Relaxed surfaces of InHf8Si8Sb4Te4 (Cmmm)

Miller indices refer to the conventional cell with roughly a = 5.2 Å, b = 40.2 Å, c = 5.2 Å. A slab's termination, or an adsorbate's site, needn't be the most stable one. Unless it was free, the lattice is the bulk crystal's, which may come from another functional.

A (010) slab (16 Hf, 2 In, 8 Sb, 16 Si and 8 Te atoms), relaxed in r2SCAN+rVV10:
50
Lattice="7.3741 0 0 -0.0002 7.3741 0 0 0 34.9061" pbc="T T F"
In 7.373 7.373 7.656
Te 1.832 1.832 9.711
Te 5.542 1.832 9.711
Te 1.832 5.542 9.711
Te 5.542 5.542 9.712
Hf 0 0 11.14
Hf 3.687 0 11.09
Hf 0 3.687 11.09
Hf 3.687 3.687 11.101
Si 1.851 0 13.183
Si 5.523 0 13.183
Si 3.687 1.843 13.171
Si 0 1.851 13.183
Si 1.843 3.687 13.171
Si 5.53 3.687 13.171
Si 0 5.523 13.183
Si 3.687 5.53 13.171
Hf 1.845 1.846 15.244
Hf 5.528 1.846 15.243
Hf 1.845 5.528 15.243
Hf 5.528 5.528 15.242
Sb 3.688 3.688 16.516
Sb 7.373 3.688 16.514
Sb 3.688 7.373 16.514
Sb 7.373 7.373 16.511
Sb 1.843 1.843 18.39
Sb 5.531 1.843 18.392
Sb 1.843 5.531 18.392
Sb 5.531 5.531 18.395
Hf 0.002 0.002 19.664
Hf 3.685 0.002 19.663
Hf 0.002 3.685 19.663
Hf 3.685 3.685 19.662
Si 1.844 0 21.735
Si 5.531 0.008 21.724
Si 0 1.844 21.735
Si 3.687 1.844 21.735
Si 1.844 3.687 21.735
Si 5.531 3.68 21.723
Si 0.008 5.531 21.724
Si 3.679 5.531 21.723
Hf 1.844 1.844 23.805
Hf 5.53 1.844 23.816
Hf 1.844 5.53 23.816
Hf 5.53 5.531 23.766
Te 3.699 3.699 25.195
Te 7.362 3.699 25.195
Te 3.699 7.363 25.195
Te 7.362 7.363 25.194
In 5.531 5.531 27.25

A (021) slab (24 Hf, 3 In, 12 Sb, 24 Si and 12 Te atoms), relaxed in r2SCAN+rVV10:
75
Lattice="5.2142 0 0 -2.6071 20.5777 0 0 0 29.7743" pbc="T T F"
Sb 0 3.621 7.249
Te 2.607 15.034 7.744
Si -1.315 11.581 7.77
Si 1.315 11.581 7.77
Hf 2.607 4.446 8.123
Sb 0 9.165 8.367
Hf 0 13.816 8.374
Te 0 20.453 8.74
Hf 0 1.023 9.06
In 2.607 17.781 9.33
Hf 2.607 9.84 9.391
Sb 2.607 6.751 9.736
Si 1.289 3.14 9.988
Si 3.926 3.14 9.988
Si -1.294 12.17 10.127
Si 1.294 12.17 10.127
Hf 0 5.442 10.432
Te 0 15.905 10.39
Hf 2.607 14.471 10.746
Hf 2.607 1.391 11.55
Te 0 0.06 11.785
Hf 0 10.411 11.761
Sb 2.607 9.204 12.128
Si 1.308 3.805 12.316
Si 3.907 3.805 12.316
Sb 0 7.414 12.508
Si -1.3 12.792 12.577
Si 1.3 12.792 12.577
Hf 2.607 6.163 12.881
Te 2.607 16.484 12.875
Hf 0 15.147 13.252
Hf 0 2.14 14.039
Te 2.607 0.769 14.371
Hf 2.607 11.095 14.357
Sb 0 9.909 14.629
Si 1.314 4.492 14.743
Si 3.9 4.492 14.743
In 2.607 19.256 14.887
Si -1.293 13.443 15.031
Si 1.293 13.443 15.031
Sb 2.607 8.026 15.145
Hf 0 6.84 15.417
Te 0 17.166 15.403
Hf 2.607 15.795 15.735
Hf 2.607 2.788 16.522
Te 0 1.452 16.899
Hf 0 11.772 16.894
Si 1.307 5.143 17.197
Si 3.907 5.143 17.197
Sb 2.607 10.521 17.266
Si -1.3 14.13 17.458
Si 1.3 14.13 17.458
Sb 0 8.731 17.647
Hf 2.607 7.524 18.013
Te 2.607 17.875 17.989
Hf 0 16.545 18.224
Hf 0 3.464 19.029
Hf 2.607 12.493 19.342
Te 2.607 2.03 19.384
Si 1.313 5.765 19.648
Si 3.901 5.765 19.648
Si -1.319 14.795 19.786
Si 1.319 14.795 19.786
Sb 0 11.185 20.038
In 0 0.155 20.445
Hf 0 8.096 20.383
Hf 2.607 16.912 20.714
Te 0 18.06 21.034
Hf 2.607 4.119 21.4
Sb 2.607 8.77 21.408
Hf 0 13.489 21.651
Te 0 2.901 22.03
Si 1.292 6.354 22.005
Si 3.922 6.354 22.005
Sb 2.607 14.314 22.525

A (151) slab (32 Hf, 4 In, 16 Sb, 32 Si and 16 Te atoms), relaxed in r2SCAN+rVV10 with the first 49 atoms held:
100
Lattice="7.3741 0 0 1.8432 21.9366 0 0 0 29.864" pbc="T T F"
Sb 3.687 11.275 12.027
Sb 7.374 11.275 12.026
Si 3.687 7.474 12.295
Si 7.374 7.472 12.301
Te 3.687 20.698 12.327
Te 7.374 20.698 12.327
Si 3.69 16.788 12.548
Si 7.37 16.787 12.548
Hf 3.687 4.835 13.108
Hf 7.374 4.803 13.093
Hf 1.843 9.35 13.167
Hf 5.53 9.35 13.167
Hf 3.687 14.136 13.352
Hf 7.374 14.136 13.352
Hf 1.843 18.651 13.411
Hf 5.53 18.683 13.425
Si 1.84 6.698 13.971
Si 5.534 6.698 13.97
Te 1.843 2.788 14.192
Te 5.531 2.788 14.192
Si 1.843 16.011 14.224
Si 5.531 16.014 14.217
Sb 1.843 12.211 14.491
Sb 5.53 12.211 14.492
In 0 0 14.932
Sb 3.687 9.725 15.372
Sb 7.374 9.726 15.373
Si 3.687 5.922 15.647
Si 7.374 5.925 15.64
Te 3.687 19.148 15.672
Te 7.374 19.149 15.673
Si 3.683 15.238 15.894
Si 7.377 15.238 15.893
Hf 3.687 3.254 16.439
Hf 7.374 3.286 16.454
Hf 1.843 7.8 16.513
Hf 5.531 7.8 16.512
Hf 3.687 12.587 16.697
Hf 7.374 12.587 16.697
Hf 1.843 17.134 16.771
Hf 5.53 17.102 16.756
Si 1.847 5.149 17.316
Si 5.527 5.149 17.317
Te 1.844 1.239 17.537
Te 5.531 1.239 17.537
Si 1.844 14.465 17.563
Si 5.53 14.462 17.57
Sb 1.843 10.662 17.838
Sb 5.531 10.661 17.837
Te 1.874 5.935 7.488
In 2.545 3.126 8.155
Sb 7.369 13.041 8.596
Sb 3.693 13.056 8.597
Te 7.479 21.852 8.603
Si 3.677 8.978 9.14
Si 7.394 8.977 9.127
Si 7.381 18.208 9.347
Si 3.687 18.31 9.285
Hf 3.585 6.411 9.801
Hf 7.499 6.404 9.77
Hf 5.533 10.944 9.802
Hf 1.844 10.957 9.802
Hf 3.693 15.728 10.006
Hf 7.373 15.669 10.049
Hf 5.642 20.112 10.132
Hf 1.753 20.116 10.18
Te 5.521 4.392 10.62
Si 5.541 8.267 10.566
In 4.095 1.52 10.741
Si 1.842 8.305 10.652
Te 1.844 4.339 10.925
Si 1.846 17.549 10.874
Si 5.531 17.562 10.883
Sb 1.859 13.762 11.037
Sb 5.517 13.755 11.034
Sb 3.673 8.18 18.831
Sb 7.387 8.178 18.826
In 6.008 20.364 18.867
Si 3.685 4.376 18.982
Si 7.373 4.382 18.987
Te 3.691 17.662 18.967
Si 3.686 13.643 19.193
Te 7.381 17.522 19.193
Si 7.381 13.684 19.321
Hf 3.791 1.824 19.729
Hf 7.262 1.812 19.69
Hf 5.53 6.268 19.818
Hf 1.843 6.205 19.855
Hf 3.687 10.977 20.059
Hf 7.377 10.995 20.067
Hf 1.989 15.54 20.097
Hf 5.399 15.555 20.08
Si 5.534 3.727 20.515
Si 1.837 3.63 20.58
Si 1.876 12.94 20.712
Si 5.503 12.94 20.695
Te 5.567 0.044 21.196
Sb 1.84 8.877 21.258
Sb 5.535 8.899 21.267
Te 3.706 15.778 22.312

A (010) slab (8 Hf, 1 In, 4 Sb, 8 Si and 4 Te atoms), relaxed in r2SCAN+rVV10 with the first 12 atoms held:
25
Lattice="5.2143 0 0 0 5.2142 0 0 0 32.6872" pbc="T T F"
Si 1.306 1.306 13.174
Si 3.908 1.306 13.174
Si 1.306 3.908 13.174
Si 3.908 3.908 13.174
Hf 2.607 0 15.242
Hf 0 2.607 15.243
Sb 0 0 16.51
Sb 2.607 2.607 16.511
Sb 2.607 0 18.395
Sb 0 2.607 18.396
Hf 0 0 19.664
Hf 2.607 2.607 19.664
In 0 0 7.692
Te 2.607 0 9.697
Te 0 2.607 9.697
Hf 0 0 11.142
Hf 2.607 2.607 11.086
Si 1.303 1.304 21.73
Si 3.911 1.304 21.73
Si 1.303 3.911 21.73
Si 3.911 3.911 21.73
Hf 2.607 0 23.826
Hf 0 2.607 23.827
Te 0 0 25.182
Te 2.607 2.607 25.182

A (110) slab (16 Hf, 2 In, 8 Sb, 16 Si and 8 Te atoms), relaxed in r2SCAN+rVV10 with the first 20 atoms held:
50
Lattice="5.2143 0 0 0 20.0761 0 0 0 24.7638" pbc="T T F"
Si 1.306 14.28 10.355
Si 3.908 14.28 10.355
Hf 2.607 7.677 10.802
Sb 0 8.934 10.967
Sb 2.607 10.803 11.212
Hf 0 12.061 11.376
Si 1.306 5.457 11.829
Si 3.908 5.457 11.829
Hf 2.607 16.182 11.916
Te 0 17.537 12.094
Te 0 1.861 12.67
Hf 2.607 3.216 12.847
Si 1.306 13.942 12.935
Si 3.908 13.942 12.935
Hf 0 7.338 13.387
Sb 2.607 8.596 13.552
Sb 0 10.465 13.797
Hf 2.607 11.722 13.961
Si 1.306 5.119 14.409
Si 3.908 5.119 14.409
Te 0 3.034 7.19
Sb 0 12.181 7.509
Si 1.331 14.575 7.942
Si 3.883 14.575 7.942
Hf 2.607 3.888 7.973
Sb 2.607 9.24 8.054
Hf 0 7.984 8.36
Hf 2.607 12.311 8.856
Si 1.307 5.785 9.288
Si 3.907 5.785 9.288
Hf 0 16.42 9.34
Te 2.607 17.766 9.305
In 0 19.988 9.751
Te 2.607 2.11 10.094
Hf 0 3.566 10.275
Hf 0 15.833 14.489
Te 2.607 17.289 14.67
In 0 19.487 15.013
Hf 0 2.979 15.424
Te 2.607 1.633 15.459
Si 1.307 13.614 15.476
Si 3.907 13.614 15.476
Hf 2.607 7.088 15.908
Hf 0 11.415 16.403
Sb 2.607 10.159 16.71
Si 1.331 4.824 16.822
Si 3.883 4.824 16.822
Hf 2.607 15.511 16.791
Sb 0 7.218 17.255
Te 0 16.365 17.573

A (171) slab (32 Hf, 4 In, 16 Sb, 32 Si and 16 Te atoms), relaxed in r2SCAN+rVV10 with the first 38 atoms held:
100
Lattice="7.3741 0 0 -1.8439 23.723 0 0 0 27.3954" pbc="T T F"
Hf 1.843 19.533 11.722
Hf 5.53 19.533 11.722
Te 1.843 12.893 11.811
Te 5.53 12.893 11.811
Si 1.846 16.795 12.144
Si 5.526 16.795 12.144
Si 1.847 3.261 12.158
Si 5.527 3.261 12.158
In 3.686 10.028 12.151
Te 1.843 7.164 12.491
Te 5.53 7.163 12.491
Hf 1.843 0.523 12.58
Hf 5.53 0.523 12.58
Hf 0 4.984 13.275
Hf 3.687 5.014 13.294
Sb 1.843 22.18 13.437
Sb 5.53 22.179 13.437
Si -0.001 2.256 13.708
Si 3.687 2.26 13.702
Si -0.001 15.791 13.694
Si 3.687 15.794 13.688
Sb -0.001 19.594 13.958
Sb 3.686 19.595 13.959
Hf -0.001 13.037 14.101
Hf 3.686 13.067 14.12
Hf 1.843 17.528 14.815
Hf 5.53 17.528 14.816
Te 1.843 10.887 14.905
Te 5.53 10.887 14.905
In 0 8.023 15.245
Si 1.839 14.79 15.238
Si 5.533 14.79 15.237
Si 1.84 1.255 15.252
Si 5.534 1.256 15.252
Te 1.843 5.158 15.584
Te 5.53 5.158 15.585
Hf -0.001 22.24 15.674
Hf 3.686 22.241 15.674
Si 0.002 19.64 7.633
Si 3.688 19.645 7.628
Sb 1.843 0.114 7.719
Sb 5.531 0.116 7.718
Hf 0.001 17.064 8.159
Hf 3.692 17.072 8.156
Te 1.849 14.891 8.585
Te 5.532 14.886 8.582
Hf 1.844 21.581 8.574
Hf 5.53 21.583 8.575
Te 1.799 8.627 8.719
Si 1.847 18.849 9.059
Si 5.532 18.85 9.058
Si 1.844 5.15 9.205
Si 5.521 5.181 9.172
In 0.318 11.261 9.244
Te 5.475 9.129 9.402
Hf 1.839 2.546 9.506
Hf 5.528 2.562 9.501
Sb -0.007 0.469 10.219
Sb 3.69 0.469 10.216
Hf -0.028 7.03 10.229
Hf 3.669 7.005 10.205
Si -0.012 4.293 10.609
Si 3.691 4.285 10.62
Si 0 17.787 10.697
Si 3.685 17.785 10.697
Sb 0 21.568 10.796
Sb 3.686 21.563 10.794
Hf -0.005 15.072 10.982
Hf 3.688 15.05 10.982
Hf -0.002 3.001 16.414
Hf 3.691 2.979 16.413
Sb 1.842 20.206 16.6
Sb 5.53 20.21 16.601
Si 0.001 0.265 16.699
Si 3.686 0.264 16.699
Si -0.005 13.766 16.776
Si 3.698 13.758 16.787
Hf 0.017 11.046 17.191
Hf 3.714 11.02 17.166
Sb -0.004 17.582 17.179
Sb 3.693 17.581 17.177
Hf 1.847 15.505 17.889
Hf 5.532 15.489 17.894
Te 5.585 8.922 17.994
In 3.368 6.79 18.151
Si 1.842 12.9 18.19
Si 5.539 12.87 18.223
Si -0.005 22.925 18.336
Si 3.684 22.923 18.337
Te 1.887 9.424 18.676
Te 1.837 3.16 18.81
Te 5.528 3.165 18.814
Hf -0.002 20.192 18.821
Hf 3.686 20.191 18.82
Hf -0.006 0.979 19.24
Hf 3.685 0.987 19.236
Sb 1.843 17.937 19.676
Sb 5.529 17.935 19.677
Si 1.84 22.134 19.762
Si 5.528 22.129 19.767

A (130) slab (24 Hf, 3 In, 12 Sb, 24 Si and 12 Te atoms), relaxed in r2SCAN+rVV10:
75
Lattice="5.2143 0 0 0 21.3875 0 0 0 28.7494" pbc="T T F"
Sb 0 14.054 7.54
Hf 2.607 12.814 7.656
Te 0 6.924 7.776
Te 2.607 1.265 7.974
Si 1.374 10.412 8.107
Si 3.84 10.412 8.107
Sb 2.607 16.673 8.187
Hf 0 0.289 8.516
Hf 2.607 8.079 8.534
Si 1.305 19.352 8.837
Si 3.91 19.352 8.837
In 0 4.025 9.02
Hf 0 16.973 9.173
Hf 0 12.025 9.835
Te 2.607 5.808 10.328
Si 1.311 9.576 10.436
Si 3.904 9.576 10.436
Sb 2.607 13.222 10.388
Hf 2.607 20.871 10.675
Hf 0 7.185 10.799
Sb 0 14.884 11.04
Te 0 0.888 11.208
Si 1.269 18.489 11.158
Si 3.945 18.489 11.158
Hf 2.607 16.112 11.443
Hf 2.607 11.061 12.367
Te 0 4.93 12.698
Si 1.298 8.624 12.822
Si 3.916 8.624 12.822
Sb 0 12.186 12.82
Hf 0 19.926 13.117
Hf 2.607 6.203 13.248
Sb 2.607 13.993 13.506
Si 1.323 17.52 13.524
Si 3.892 17.52 13.524
Te 2.607 21.238 13.584
Hf 0 15.128 13.941
In 0 1.907 14.375
Hf 0 10.073 14.809
Te 2.607 3.963 15.165
Si 1.323 7.681 15.225
Si 3.892 7.681 15.225
Sb 2.607 11.208 15.244
Hf 2.607 18.998 15.502
Hf 0 5.275 15.632
Sb 0 13.015 15.93
Si 1.298 16.577 15.927
Si 3.916 16.577 15.927
Te 0 20.271 16.052
Hf 2.607 14.14 16.383
Hf 2.607 9.089 17.306
Te 0 2.926 17.542
Si 1.269 6.712 17.592
Si 3.945 6.712 17.592
Sb 0 10.317 17.709
Hf 0 18.016 17.95
Hf 2.607 4.33 18.075
Si 1.311 15.625 18.314
Si 3.904 15.625 18.314
Sb 2.607 11.979 18.362
Te 2.607 19.393 18.421
Hf 0 13.176 18.914
Hf 0 8.228 19.577
In 0 21.176 19.73
Si 1.305 5.849 19.912
Si 3.91 5.849 19.912
Hf 0 3.524 20.233
Hf 2.607 17.122 20.216
Sb 2.607 8.528 20.562
Si 1.374 14.789 20.642
Si 3.84 14.789 20.642
Te 2.607 2.549 20.775
Te 0 18.277 20.974
Hf 2.607 12.387 21.094
Sb 0 11.147 21.209

A (001) slab (16 Hf, 2 In, 8 Sb, 16 Si and 8 Te atoms), relaxed in r2SCAN+rVV10 with the first 21 atoms held:
50
Lattice="5.2142 0 0 -2.6071 19.9061 0 0 0 25.4287" pbc="T T F"
In 0 0 11.408
Te 2.607 2.219 11.408
Hf 0 3.621 11.408
Hf 2.607 7.743 11.408
Sb 0 9.01 11.408
Sb 2.607 10.896 11.408
Hf 0 12.164 11.408
Hf 2.607 16.285 11.408
Te 0 17.687 11.408
Si 1.306 5.674 12.714
Si 3.908 5.674 12.714
Si -1.301 14.232 12.714
Si 1.301 14.232 12.714
Te 0 2.219 14.016
Hf 2.607 3.585 14.016
Hf 0 7.742 14.016
Sb 2.607 9.011 14.016
Sb 0 10.895 14.016
Hf 2.607 12.164 14.016
Hf 0 16.321 14.016
Te 2.607 17.687 14.016
Si 2.608 6.155 8.214
Si -0.001 13.751 8.214
Sb 2.607 8.741 8.371
Sb 0 11.165 8.371
Te 0.001 2.466 8.554
Te 2.606 17.44 8.554
Hf 2.608 3.65 8.978
Hf 0 7.601 8.953
Hf 2.607 12.305 8.953
Hf -0.001 16.256 8.978
Si 1.264 5.653 10.252
Si 3.951 5.653 10.252
Si -1.344 14.253 10.252
Si 1.343 14.253 10.252
Si 1.354 5.646 15.166
Si 3.861 5.646 15.166
Si -1.253 14.26 15.166
Si 1.253 14.26 15.166
In 0 0 16.523
Hf -0.001 3.684 16.458
Hf 2.607 7.593 16.471
Hf 0 12.313 16.471
Hf 2.608 16.222 16.458
Te 2.606 2.503 16.941
Te 0.001 17.403 16.941
Sb 0 8.779 17.025
Sb 2.607 11.127 17.025
Si 0.003 6.196 17.188
Si 2.604 13.71 17.188

A (041) slab (24 Hf, 3 In, 12 Sb, 24 Si and 12 Te atoms), relaxed in r2SCAN+rVV10:
75
Lattice="5.2142 0 0 -2.6071 22.4724 0 0 0 27.9821" pbc="T T F"
Sb 2.607 1.929 7.359
Te 0 17.634 7.592
Sb 2.607 4.904 7.88
Te 2.607 11.863 7.922
Hf 2.607 18.67 8.032
Si -1.284 21.021 8.089
Si 1.284 21.021 8.089
Hf 0 0.923 8.204
Hf 0 5.913 8.504
Si 1.242 8.404 8.641
Si 3.972 8.404 8.641
Hf 0 10.783 8.795
In 2.607 14.896 8.855
Sb 0 3.23 9.806
Hf 0 19.668 10.083
Te 0 13.258 10.324
Si -1.331 22.1 10.312
Si 1.331 22.1 10.312
Hf 2.607 2.045 10.379
Hf 2.607 7.026 10.54
Te 2.607 18.33 10.761
Si 1.289 9.532 10.853
Si 3.925 9.532 10.853
Hf 2.607 11.954 10.949
Sb 0 5.98 11.302
Sb 2.607 4.353 12.089
Hf 2.607 20.87 12.425
Si 1.321 0.826 12.577
Si 3.893 0.826 12.577
Te 2.607 14.421 12.591
Hf 0 3.243 12.737
Hf 0 8.342 13.017
Te 0 19.613 13.026
Si 1.317 10.777 13.125
Si 3.897 10.777 13.125
Hf 0 13.227 13.279
Sb 2.607 7.229 13.476
In 2.607 17.633 13.991
Sb 0 5.564 14.506
Hf 0 22.039 14.703
Si 1.29 2.016 14.857
Si 3.924 2.016 14.857
Hf 2.607 4.451 14.965
Te 0 15.653 14.956
Hf 2.607 9.55 15.245
Si -1.286 11.967 15.405
Si 1.286 11.967 15.405
Te 2.607 20.845 15.391
Hf 2.607 14.396 15.557
Sb 0 8.44 15.894
Sb 2.607 6.813 16.68
Hf 0 0.839 17.033
Si 1.318 3.261 17.129
Si 3.896 3.261 17.129
Te 2.607 16.935 17.221
Hf 0 5.767 17.442
Hf 0 10.748 17.603
Si -1.331 13.165 17.67
Si 1.331 13.165 17.67
Te 0 22.008 17.658
Hf 0 15.598 17.899
Sb 2.607 9.564 18.176
In 2.607 20.369 19.127
Hf 2.607 2.01 19.187
Si 1.365 4.389 19.341
Si 3.849 4.389 19.341
Hf 2.607 6.88 19.478
Hf 2.607 11.87 19.778
Si -1.284 14.245 19.893
Si 1.284 14.245 19.893
Hf 2.607 16.595 19.95
Te 0 0.93 20.06
Sb 0 7.89 20.102
Te 0 17.632 20.39
Sb 0 10.864 20.624
